Relaxed structures: P42/mnm MgF2(100) on P4mm BaTiO3(100)

6 cells of MgF2(100) on 5 of BaTiO3(100), with [001] along [02-1]; the film is strained by −1.2% and −2.4% in the plane and +2.1% along its normal. The learned potential PET-MAD placed the film on the substrate, for up to three pairs of terminations. DFT then relaxed up to 6 Å on each side of the interface, with the rest of the substrate held and the rest of the film rigid, and the same atoms of each slab alone.

The interface (25 Ba, 96 F, 48 Mg, 75 O and 25 Ti atoms), relaxed in r2SCAN+rVV10:
269
Lattice="-7.9523 4.0379 0 -3.9762 -8.0758 0 0 0 51.2" pbc="T T F"
O -5.971 -6.108 6.526
O -9.947 -2.07 6.526
O -5.971 -2.07 6.526
O -1.995 -2.07 6.526
O -5.971 1.968 6.526
Ba -3.967 -8.055 6.571
Ba -7.943 -4.018 6.571
Ba -3.967 -4.018 6.571
Ba -7.943 0.02 6.571
Ba -3.966 0.02 6.571
O -3.985 -6.096 8.437
Ti -5.949 -6.001 8.419
O -9.943 -4.107 8.429
O -5.966 -4.107 8.429
O -7.961 -2.058 8.437
O -3.985 -2.058 8.437
Ti -9.925 -1.964 8.419
Ti -5.949 -1.964 8.419
Ti -1.972 -1.964 8.419
O -9.943 -0.069 8.429
O -5.966 -0.069 8.429
O -1.99 -0.069 8.429
O -7.961 1.98 8.437
O -3.985 1.98 8.437
Ti -5.949 2.074 8.419
Ba -3.973 -8.062 10.477
O -5.966 -6.103 10.466
Ba -7.949 -4.024 10.477
Ba -3.973 -4.024 10.477
O -9.943 -2.065 10.466
O -5.966 -2.065 10.466
O -1.99 -2.065 10.466
Ba -7.949 0.014 10.477
Ba -3.973 0.014 10.477
O -5.966 1.973 10.466
O -3.976 -6.101 12.437
Ti -5.964 -5.989 12.437
O -9.94 -4.123 12.437
O -5.964 -4.123 12.437
O -7.952 -2.064 12.437
O -3.976 -2.063 12.437
Ti -9.94 -1.951 12.437
Ti -5.964 -1.951 12.437
Ti -1.988 -1.951 12.437
O -9.94 -0.085 12.437
O -5.964 -0.085 12.437
O -1.988 -0.085 12.437
O -7.952 1.974 12.437
O -3.976 1.974 12.437
Ti -5.964 2.087 12.437
Ba -3.976 -8.063 14.425
O -5.964 -6.101 14.425
Ba -7.952 -4.025 14.425
Ba -3.976 -4.025 14.425
O -9.94 -2.064 14.425
O -5.964 -2.063 14.425
O -1.988 -2.063 14.425
Ba -7.952 0.013 14.425
Ba -3.976 0.013 14.425
O -5.964 1.974 14.425
O -3.976 -6.101 16.413
Ti -5.964 -5.989 16.413
O -9.94 -4.123 16.413
O -5.964 -4.123 16.413
O -7.952 -2.064 16.413
O -3.976 -2.063 16.413
Ti -9.94 -1.951 16.413
Ti -5.964 -1.951 16.413
Ti -1.988 -1.951 16.413
O -9.94 -0.085 16.413
O -5.964 -0.085 16.413
O -1.988 -0.085 16.413
O -7.952 1.974 16.413
O -3.976 1.974 16.413
Ti -5.964 2.087 16.413
Ba -3.976 -8.063 18.401
O -5.964 -6.101 18.401
Ba -7.952 -4.025 18.401
Ba -3.976 -4.025 18.401
O -9.94 -2.064 18.401
O -5.964 -2.063 18.401
O -1.988 -2.063 18.401
Ba -7.952 0.013 18.401
Ba -3.976 0.013 18.401
O -5.964 1.974 18.401
O -3.942 -6.121 20.354
Ti -6.003 -5.995 20.386
O -9.923 -4.126 20.386
O -5.946 -4.146 20.37
O -7.932 -2.059 20.371
O -3.924 -2.066 20.389
Ti -10.006 -1.949 20.362
Ti -6.041 -1.927 20.388
Ti -2.047 -1.941 20.373
O -9.939 -0.084 20.404
O -5.945 -0.09 20.391
O -1.963 -0.09 20.401
O -7.919 1.977 20.405
O -3.915 1.961 20.392
Ti -6.02 2.11 20.391
Ba -4.037 -4.081 22.337
O -9.998 -2.09 22.331
O -5.993 -2.094 22.333
O -5.888 1.992 22.346
O -5.844 -6.053 22.45
Ba -7.931 -4.031 22.376
O -1.991 -1.989 22.445
Ba -3.963 0.01 22.398
Ba -7.97 0.07 22.438
Ba -0.069 -0.067 22.55
O -9.805 -4.05 24.243
Ti -9.992 -2.057 24.204
O -4.143 -2.144 24.192
O -7.95 -2.034 24.18
O -9.973 -0.108 24.184
O -3.728 1.849 24.24
Ti -2.35 -2.292 24.308
Ti -6.093 -1.829 24.271
O -5.864 -0.09 24.295
Ti -5.884 2.144 24.281
O -3.928 -6.175 24.441
Ti -5.95 -5.866 24.456
O -7.58 1.877 24.474
O -5.959 -4.137 24.86
O -1.887 -0.817 25.163
F -9.61 -1.57 26.173
F -5.143 2 26.235
F -6.078 -6.658 26.381
F -6.455 -1.921 26.358
F -3.652 -3.402 26.459
F -11.206 -4.354 26.669
Mg -1.144 -0.416 26.935
Mg -5.521 -3.524 26.952
Mg -3.838 0.816 27.133
Mg -8.206 -2.167 27.287
Mg -2.994 -4.903 27.389
Mg -6.605 2.101 27.422
F -7.396 -3.767 27.921
F -2.921 -0.763 27.879
F -4.816 -5.034 28.037
F -5.576 0.462 28.046
F -8.385 1.759 27.957
F -9.97 -2.259 28.356
F -5.157 -2.279 28.62
F -7.791 -0.851 28.627
F -4.564 -7.624 28.725
F -7.23 -6.28 28.727
F -9.81 -4.973 28.849
F -2.508 -3.65 28.779
Mg -3.397 -2.025 29.457
Mg -6.035 -0.738 29.534
Mg -5.441 -6.113 29.574
Mg -8.037 -4.736 29.603
Mg -10.748 -3.433 29.639
Mg -8.721 0.651 29.583
F -1.672 -1.852 30.425
F -4.299 -0.536 30.414
F -6.957 0.817 30.419
F -3.691 -5.933 30.488
F -6.295 -4.572 30.453
F -8.942 -3.262 30.513
F -3.984 -3.214 31.018
F -6.644 -1.89 31.009
F -9.274 -0.543 31.044
F -2.007 0.809 31.056
F -4.64 2.152 31.069
F -7.313 3.484 31.075
Mg -3.082 -4.744 31.934
Mg -5.733 -3.398 31.934
Mg -8.384 -2.052 31.934
Mg -1.094 -0.706 31.934
Mg -3.745 0.64 31.934
Mg -6.395 1.986 31.934
F -4.816 -4.881 32.847
F -7.466 -3.535 32.847
F -10.117 -2.189 32.847
F -2.828 -0.843 32.847
F -5.478 0.503 32.847
F -8.129 1.849 32.847
F -4.484 -7.571 33.361
F -7.135 -6.225 33.361
F -9.785 -4.879 33.361
F -2.496 -3.533 33.361
F -5.146 -2.187 33.361
F -7.797 -0.841 33.361
Mg -5.401 -6.09 34.275
Mg -8.052 -4.744 34.275
Mg -10.703 -3.398 34.275
Mg -3.413 -2.052 34.275
Mg -6.064 -0.706 34.275
Mg -8.715 0.64 34.275
F -3.668 -5.953 35.189
F -6.319 -4.607 35.189
F -8.97 -3.262 35.189
F -1.68 -1.915 35.189
F -4.331 -0.57 35.189
F -6.982 0.776 35.189
F -3.999 -3.261 35.704
F -6.649 -1.915 35.704
F -9.3 -0.569 35.704
F -2.01 0.777 35.704
F -4.661 2.122 35.704
F -7.312 3.468 35.704
Mg -3.082 -4.744 36.617
Mg -5.733 -3.398 36.617
Mg -8.384 -2.052 36.617
Mg -1.094 -0.706 36.617
Mg -3.745 0.64 36.617
Mg -6.395 1.986 36.617
F -4.816 -4.881 37.53
F -7.466 -3.535 37.53
F -10.117 -2.189 37.53
F -2.828 -0.843 37.53
F -5.478 0.503 37.53
F -8.129 1.849 37.53
F -4.484 -7.571 38.044
F -7.135 -6.225 38.044
F -9.785 -4.879 38.044
F -2.496 -3.533 38.044
F -5.146 -2.187 38.044
F -7.797 -0.841 38.044
Mg -5.401 -6.09 38.958
Mg -8.052 -4.744 38.958
Mg -10.703 -3.398 38.958
Mg -3.413 -2.052 38.958
Mg -6.064 -0.706 38.958
Mg -8.715 0.64 38.958
F -3.656 -5.925 39.85
F -6.307 -4.579 39.85
F -8.958 -3.233 39.85
F -1.668 -1.887 39.85
F -4.319 -0.541 39.85
F -6.969 0.805 39.85
F -3.985 -3.227 40.435
F -6.636 -1.882 40.435
F -9.287 -0.536 40.435
F -1.997 0.811 40.435
F -4.648 2.156 40.435
F -7.298 3.502 40.435
Mg -3.086 -4.749 41.314
Mg -5.737 -3.403 41.314
Mg -8.387 -2.057 41.314
Mg -1.098 -0.711 41.314
Mg -3.749 0.635 41.314
Mg -6.399 1.981 41.314
F -4.85 -4.948 42.173
F -7.501 -3.603 42.173
F -10.152 -2.256 42.173
F -2.862 -0.911 42.173
F -5.513 0.435 42.173
F -8.164 1.781 42.173
F -4.54 -7.689 42.86
F -7.191 -6.344 42.86
F -9.842 -4.998 42.86
F -2.552 -3.652 42.86
F -5.203 -2.306 42.86
F -7.854 -0.96 42.86
Mg -5.378 -6.048 43.688
Mg -8.029 -4.702 43.688
Mg -10.68 -3.356 43.688
Mg -3.39 -2.01 43.688
Mg -6.041 -0.664 43.688
Mg -8.692 0.682 43.688
F -3.767 -6.157 44.672
F -6.418 -4.811 44.672
F -9.069 -3.465 44.672
F -1.779 -2.119 44.672
F -4.43 -0.773 44.672
F -7.081 0.573 44.672

The strained slab of P42/mnm MgF2(100) alone (96 F and 48 Mg atoms), relaxed in r2SCAN+rVV10:
144
Lattice="-7.9523 4.0379 0 -3.9762 -8.0758 0 0 0 32" pbc="T T F"
F -4.084 -3.435 6.795
F -6.735 -2.089 6.795
F -9.386 -0.743 6.795
F -2.096 0.604 6.795
F -4.746 1.951 6.796
F -7.396 3.297 6.795
Mg -3.054 -4.691 7.754
Mg -5.705 -3.345 7.754
Mg -8.355 -1.999 7.754
Mg -1.065 -0.652 7.755
Mg -3.716 0.694 7.755
Mg -6.367 2.04 7.755
F -4.867 -4.988 8.582
F -7.518 -3.641 8.582
F -10.168 -2.295 8.582
F -2.878 -0.949 8.582
F -5.529 0.397 8.581
F -8.18 1.742 8.582
F -4.514 -7.631 9.271
F -7.164 -6.286 9.271
F -9.815 -4.94 9.271
F -2.526 -3.593 9.271
F -5.176 -2.247 9.271
F -7.827 -0.902 9.271
Mg -5.4 -6.085 10.123
Mg -8.051 -4.739 10.123
Mg -10.702 -3.393 10.123
Mg -3.412 -2.047 10.123
Mg -6.063 -0.702 10.123
Mg -8.714 0.644 10.123
F -3.648 -5.909 11.008
F -6.299 -4.563 11.008
F -8.95 -3.217 11.008
F -1.66 -1.871 11.007
F -4.311 -0.525 11.007
F -6.962 0.821 11.007
F -3.981 -3.218 11.599
F -6.632 -1.872 11.599
F -9.283 -0.526 11.599
F -1.993 0.82 11.599
F -4.644 2.166 11.599
F -7.294 3.512 11.6
Mg -3.077 -4.731 12.486
Mg -5.728 -3.385 12.486
Mg -8.378 -2.039 12.486
Mg -1.089 -0.693 12.486
Mg -3.74 0.653 12.486
Mg -6.39 1.998 12.486
F -4.81 -4.868 13.399
F -7.461 -3.522 13.399
F -10.112 -2.176 13.399
F -2.822 -0.83 13.399
F -5.473 0.516 13.399
F -8.124 1.861 13.399
F -4.479 -7.559 13.914
F -7.129 -6.213 13.914
F -9.78 -4.867 13.914
F -2.491 -3.521 13.914
F -5.141 -2.175 13.914
F -7.792 -0.829 13.914
Mg -5.396 -6.077 14.828
Mg -8.047 -4.731 14.828
Mg -10.698 -3.385 14.828
Mg -3.408 -2.039 14.828
Mg -6.059 -0.694 14.828
Mg -8.71 0.652 14.828
F -3.663 -5.941 15.742
F -6.314 -4.595 15.742
F -8.964 -3.249 15.742
F -1.675 -1.903 15.742
F -4.326 -0.557 15.742
F -6.976 0.789 15.742
F -3.993 -3.249 16.256
F -6.644 -1.903 16.256
F -9.295 -0.557 16.256
F -2.005 0.789 16.256
F -4.656 2.135 16.256
F -7.307 3.481 16.256
Mg -3.077 -4.731 17.169
Mg -5.728 -3.385 17.169
Mg -8.378 -2.039 17.169
Mg -1.089 -0.693 17.169
Mg -3.74 0.653 17.169
Mg -6.39 1.998 17.169
F -4.81 -4.868 18.082
F -7.461 -3.522 18.082
F -10.112 -2.176 18.082
F -2.822 -0.83 18.082
F -5.473 0.516 18.082
F -8.124 1.861 18.082
F -4.479 -7.559 18.596
F -7.129 -6.213 18.596
F -9.78 -4.867 18.596
F -2.491 -3.521 18.596
F -5.141 -2.175 18.596
F -7.792 -0.829 18.596
Mg -5.396 -6.077 19.51
Mg -8.047 -4.731 19.51
Mg -10.698 -3.385 19.51
Mg -3.408 -2.039 19.51
Mg -6.059 -0.694 19.51
Mg -8.71 0.652 19.51
F -3.651 -5.913 20.402
F -6.301 -4.567 20.402
F -8.952 -3.221 20.402
F -1.663 -1.875 20.402
F -4.313 -0.529 20.402
F -6.964 0.817 20.402
F -3.98 -3.215 20.987
F -6.631 -1.869 20.987
F -9.281 -0.523 20.987
F -1.992 0.823 20.987
F -4.643 2.169 20.987
F -7.293 3.515 20.987
Mg -3.081 -4.736 21.866
Mg -5.731 -3.39 21.866
Mg -8.382 -2.044 21.866
Mg -1.093 -0.698 21.866
Mg -3.743 0.648 21.866
Mg -6.394 1.994 21.866
F -4.845 -4.936 22.725
F -7.496 -3.59 22.725
F -10.147 -2.244 22.725
F -2.857 -0.898 22.725
F -5.508 0.448 22.725
F -8.159 1.794 22.725
F -4.535 -7.677 23.412
F -7.186 -6.331 23.412
F -9.836 -4.985 23.412
F -2.547 -3.639 23.412
F -5.197 -2.293 23.412
F -7.848 -0.947 23.412
Mg -5.373 -6.036 24.24
Mg -8.024 -4.689 24.24
Mg -10.675 -3.344 24.24
Mg -3.385 -1.998 24.24
Mg -6.036 -0.652 24.24
Mg -8.687 0.694 24.24
F -3.762 -6.144 25.224
F -6.413 -4.798 25.224
F -9.063 -3.452 25.224
F -1.774 -2.106 25.224
F -4.425 -0.76 25.224
F -7.075 0.586 25.224

The interface (25 Ba, 96 F, 48 Mg, 75 O and 25 Ti atoms), relaxed in r2SCAN+rVV10:
269
Lattice="-7.9523 4.0379 0 -3.9762 -8.0758 0 0 0 53.76" pbc="T T F"
O -3.88 -6.147 7.31
O -9.894 -4.188 7.332
O -5.917 -4.189 7.332
O -7.856 -2.109 7.31
O -3.88 -2.109 7.31
O -9.893 -0.151 7.332
O -5.917 -0.151 7.332
O -1.941 -0.151 7.332
O -7.856 1.929 7.31
O -3.88 1.929 7.31
Ti -6.04 -5.98 7.442
Ti -10.016 -1.942 7.442
Ti -6.04 -1.942 7.442
Ti -2.064 -1.942 7.442
Ti -6.04 2.096 7.442
Ba -7.971 -4.029 9.243
Ba -3.995 -4.029 9.243
Ba -7.971 0.009 9.243
Ba -3.995 0.009 9.243
Ba -0.019 0.009 9.243
O -5.942 -6.109 9.323
O -9.918 -2.072 9.323
O -5.942 -2.072 9.323
O -1.966 -2.072 9.323
O -5.942 1.966 9.323
O -3.928 -6.114 11.31
Ti -6.033 -5.975 11.328
O -9.921 -4.141 11.313
O -5.945 -4.141 11.313
O -7.904 -2.076 11.31
O -3.928 -2.076 11.31
Ti -10.009 -1.937 11.328
Ti -6.033 -1.937 11.328
Ti -2.057 -1.937 11.328
O -9.921 -0.103 11.313
O -5.945 -0.103 11.313
O -1.969 -0.103 11.313
O -7.904 1.962 11.31
O -3.928 1.962 11.31
Ti -6.033 2.101 11.328
Ba -3.976 -8.063 13.296
O -5.964 -6.101 13.296
Ba -7.952 -4.025 13.296
Ba -3.976 -4.025 13.296
O -9.94 -2.064 13.296
O -5.964 -2.063 13.296
O -1.988 -2.063 13.296
Ba -7.952 0.013 13.296
Ba -3.976 0.013 13.296
O -5.964 1.974 13.296
O -3.976 -6.101 15.284
Ti -5.964 -5.989 15.284
O -9.94 -4.123 15.284
O -5.964 -4.123 15.284
O -7.952 -2.064 15.284
O -3.976 -2.063 15.284
Ti -9.94 -1.951 15.284
Ti -5.964 -1.951 15.284
Ti -1.988 -1.951 15.284
O -9.94 -0.085 15.284
O -5.964 -0.085 15.284
O -1.988 -0.085 15.284
O -7.952 1.974 15.284
O -3.976 1.974 15.284
Ti -5.964 2.087 15.284
Ba -3.976 -8.063 17.272
O -5.964 -6.101 17.272
Ba -7.952 -4.025 17.272
Ba -3.976 -4.025 17.272
O -9.94 -2.064 17.272
O -5.964 -2.063 17.272
O -1.988 -2.063 17.272
Ba -7.952 0.013 17.272
Ba -3.976 0.013 17.272
O -5.964 1.974 17.272
O -3.976 -6.101 19.26
Ti -5.964 -5.989 19.26
O -9.94 -4.123 19.26
O -5.964 -4.123 19.26
O -7.952 -2.064 19.26
O -3.976 -2.063 19.26
Ti -9.94 -1.951 19.26
Ti -5.964 -1.951 19.26
Ti -1.988 -1.951 19.26
O -9.94 -0.085 19.26
O -5.964 -0.085 19.26
O -1.988 -0.085 19.26
O -7.952 1.974 19.26
O -3.976 1.974 19.26
Ti -5.964 2.087 19.26
Ba -3.974 -8.064 21.226
O -5.966 -6.102 21.244
Ba -7.949 -4.025 21.224
Ba -3.977 -4.028 21.225
O -9.94 -2.061 21.232
O -5.963 -2.06 21.247
O -1.99 -2.061 21.232
Ba -7.949 0.016 21.225
Ba -3.974 0.008 21.226
O -5.964 1.975 21.242
O -9.944 -0.057 23.248
O -3.983 -6.094 23.273
Ti -5.966 -6.019 23.286
O -9.94 -4.098 23.26
O -5.962 -4.115 23.279
O -3.988 -2.059 23.26
O -7.945 -2.046 23.254
Ti -5.954 -1.959 23.286
Ti -1.983 -1.969 23.286
Ti -9.921 -1.946 23.28
O -5.961 -0.065 23.287
O -1.992 -0.069 23.265
O -7.952 1.982 23.27
O -3.981 1.979 23.258
Ti -5.945 2.083 23.285
Ba -11.903 -4.014 25.122
Ba -7.946 -4.001 25.123
Ba -3.995 -4.049 25.128
Ba -7.932 0.057 25.149
O -5.984 -6.136 25.197
O -5.955 -2.073 25.209
O -2.011 -2.081 25.168
O -9.918 -2.027 25.161
Ba -3.978 -0.012 25.161
O -5.955 2.012 25.192
F -10.981 -2.954 27.852
F -6.245 -0.052 27.948
F -8.176 -4.03 27.981
F -3.545 -1.309 27.952
F -8.788 1.286 27.969
F -5.406 -5.2 28.134
Mg -4.52 -6.664 28.949
Mg -7.126 -5.298 28.92
Mg -9.839 -4.034 28.911
Mg -2.492 -2.596 28.868
Mg -5.2 -1.331 28.871
Mg -7.819 0.033 28.99
F -4.305 -2.922 29.721
F -9.652 -0.236 29.739
F -2.362 1.096 29.687
F -4.978 2.444 29.732
F -6.981 -1.603 29.763
F -7.641 3.82 29.822
F -9.285 -2.875 30.397
F -1.974 -1.536 30.416
F -4.657 -0.204 30.404
F -3.97 -5.592 30.464
F -6.637 -4.238 30.467
F -7.292 1.156 30.462
Mg -4.855 -4.021 31.276
Mg -7.525 -2.697 31.296
Mg -10.167 -1.341 31.291
Mg -2.89 -0.006 31.259
Mg -5.519 1.346 31.282
Mg -8.18 2.702 31.318
F -3.108 -3.853 32.171
F -5.765 -2.508 32.17
F -8.415 -1.163 32.165
F -1.147 0.187 32.172
F -3.767 1.525 32.154
F -6.416 2.866 32.181
F -3.45 -1.172 32.749
F -5.431 -5.198 32.764
F -8.091 -3.859 32.766
F -10.734 -2.518 32.762
F -6.096 0.178 32.761
F -8.75 1.525 32.771
Mg -4.531 -6.718 33.651
Mg -7.182 -5.372 33.651
Mg -9.832 -4.026 33.651
Mg -2.543 -2.68 33.651
Mg -5.194 -1.334 33.651
Mg -7.844 0.012 33.651
F -6.264 -6.855 34.564
F -8.915 -5.509 34.564
F -11.566 -4.163 34.564
F -4.276 -2.817 34.564
F -6.927 -1.471 34.564
F -9.578 -0.125 34.564
F -3.945 -5.508 35.078
F -6.595 -4.162 35.078
F -9.246 -2.816 35.078
F -1.956 -1.47 35.078
F -4.607 -0.124 35.078
F -7.258 1.222 35.078
Mg -4.862 -4.026 35.992
Mg -7.513 -2.68 35.992
Mg -10.164 -1.334 35.992
Mg -2.874 0.012 35.992
Mg -5.525 1.358 35.992
Mg -8.176 2.704 35.992
F -3.129 -3.89 36.906
F -5.78 -2.544 36.906
F -8.43 -1.198 36.906
F -1.141 0.148 36.906
F -3.792 1.494 36.906
F -6.442 2.84 36.906
F -5.447 -5.236 37.421
F -8.098 -3.89 37.421
F -10.749 -2.544 37.421
F -3.459 -1.198 37.421
F -6.11 0.148 37.421
F -8.761 1.494 37.421
Mg -4.531 -6.718 38.334
Mg -7.182 -5.372 38.334
Mg -9.832 -4.026 38.334
Mg -2.543 -2.68 38.334
Mg -5.194 -1.334 38.334
Mg -7.844 0.012 38.334
F -6.264 -6.855 39.247
F -8.915 -5.509 39.247
F -11.566 -4.163 39.247
F -4.276 -2.817 39.247
F -6.927 -1.471 39.247
F -9.578 -0.125 39.247
F -3.945 -5.508 39.761
F -6.595 -4.162 39.761
F -9.246 -2.816 39.761
F -1.956 -1.47 39.761
F -4.607 -0.124 39.761
F -7.258 1.222 39.761
Mg -4.862 -4.026 40.675
Mg -7.513 -2.68 40.675
Mg -10.164 -1.334 40.675
Mg -2.874 0.012 40.675
Mg -5.525 1.358 40.675
Mg -8.176 2.704 40.675
F -3.117 -3.862 41.567
F -5.767 -2.516 41.567
F -8.418 -1.17 41.567
F -1.129 0.176 41.567
F -3.779 1.522 41.567
F -6.43 2.868 41.567
F -5.434 -5.202 42.151
F -8.085 -3.856 42.151
F -10.735 -2.51 42.151
F -3.446 -1.164 42.151
F -6.096 0.182 42.151
F -8.747 1.528 42.151
Mg -4.535 -6.723 43.031
Mg -7.186 -5.377 43.031
Mg -9.836 -4.031 43.031
Mg -2.547 -2.685 43.031
Mg -5.197 -1.339 43.031
Mg -7.848 0.007 43.031
F -4.311 -2.885 43.89
F -6.962 -1.539 43.89
F -9.613 -0.193 43.89
F -2.323 1.153 43.89
F -4.974 2.499 43.89
F -7.625 3.845 43.89
F -4.001 -5.626 44.577
F -6.652 -4.28 44.577
F -9.302 -2.934 44.577
F -2.013 -1.588 44.577
F -4.663 -0.242 44.577
F -7.314 1.104 44.577
Mg -4.839 -3.984 45.405
Mg -7.49 -2.638 45.405
Mg -10.141 -1.293 45.405
Mg -2.851 0.053 45.405
Mg -5.502 1.399 45.405
Mg -8.153 2.745 45.405
F -3.228 -4.093 46.389
F -5.879 -2.747 46.389
F -8.53 -1.401 46.389
F -1.24 -0.055 46.389
F -3.891 1.291 46.389
F -6.541 2.637 46.389
